Relaxed structures: F-43m GaSb(110) on P-3m1 TiS2(0001)

4 cells of GaSb(110) on 10 of TiS2(0001), with [001] along [1-100]; the film is strained by −1.3% and −3.3% in the plane and +1.7% along its normal. The learned potential PET-MAD placed the film on the substrate, for up to three pairs of terminations. DFT then relaxed up to 6 Å on each side of the interface, with the rest of the substrate held and the rest of the film rigid, and the same atoms of each slab alone.

The strained slab of F-43m GaSb(110) alone (44 Ga and 44 Sb atoms), relaxed in r2SCAN+rVV10:
88
Lattice="0 5.9101 0 -17.0609 0 0 0 0 35.84" pbc="T T F"
Sb -13.226 4.277 6.627
Sb -8.96 4.278 6.627
Sb -4.695 4.278 6.627
Sb -0.43 4.277 6.627
Ga -15.359 2.993 7.415
Ga -11.094 2.993 7.415
Ga -6.828 2.994 7.416
Ga -2.563 2.993 7.416
Ga -13.222 5.451 9.027
Ga -8.956 5.452 9.027
Ga -4.691 5.451 9.028
Ga -0.426 5.451 9.027
Sb -15.355 1.072 9.175
Sb -11.089 1.071 9.175
Sb -6.824 1.072 9.175
Sb -2.558 1.071 9.175
Sb -13.223 4.061 11.298
Sb -8.958 4.061 11.298
Sb -4.692 4.061 11.298
Sb -0.427 4.061 11.298
Ga -15.355 2.547 11.357
Ga -11.09 2.547 11.358
Ga -6.824 2.547 11.358
Ga -2.559 2.547 11.358
Sb -15.354 1.079 13.527
Sb -11.088 1.079 13.527
Sb -6.823 1.079 13.527
Sb -2.558 1.079 13.527
Ga -13.221 5.483 13.526
Ga -8.956 5.483 13.526
Ga -4.69 5.483 13.526
Ga -0.425 5.483 13.526
Ga -15.353 2.528 15.724
Ga -11.088 2.528 15.724
Ga -6.823 2.528 15.724
Ga -2.558 2.528 15.724
Sb -13.221 4.034 15.724
Sb -8.956 4.034 15.724
Sb -4.691 4.034 15.724
Sb -0.425 4.034 15.724
Sb -15.354 1.079 17.921
Sb -11.088 1.079 17.921
Sb -6.823 1.079 17.921
Sb -2.558 1.079 17.921
Ga -13.221 5.483 17.921
Ga -8.956 5.483 17.921
Ga -4.69 5.483 17.921
Ga -0.425 5.483 17.921
Ga -15.353 2.528 20.118
Ga -11.088 2.528 20.118
Ga -6.823 2.528 20.118
Ga -2.558 2.528 20.118
Sb -13.221 4.034 20.118
Sb -8.956 4.034 20.118
Sb -4.691 4.034 20.118
Sb -0.425 4.034 20.118
Sb -15.354 1.079 22.315
Sb -11.088 1.079 22.315
Sb -6.823 1.079 22.315
Sb -2.558 1.079 22.315
Ga -13.221 5.483 22.315
Ga -8.956 5.483 22.315
Ga -4.69 5.483 22.315
Ga -0.425 5.483 22.315
Ga -15.352 2.546 24.489
Ga -11.087 2.546 24.489
Ga -6.822 2.546 24.489
Ga -2.556 2.546 24.489
Sb -13.219 4.06 24.536
Sb -8.954 4.06 24.536
Sb -4.689 4.06 24.536
Sb -0.424 4.06 24.536
Sb -15.353 1.071 26.661
Sb -11.087 1.071 26.661
Sb -6.822 1.071 26.661
Sb -2.557 1.071 26.661
Ga -13.218 5.452 26.813
Ga -8.953 5.452 26.813
Ga -4.688 5.452 26.813
Ga -0.423 5.452 26.813
Ga -15.366 2.996 28.412
Ga -11.1 2.996 28.412
Ga -6.835 2.996 28.412
Ga -2.57 2.996 28.412
Sb -13.231 4.27 29.206
Sb -8.966 4.27 29.206
Sb -4.701 4.27 29.206
Sb -0.435 4.27 29.206
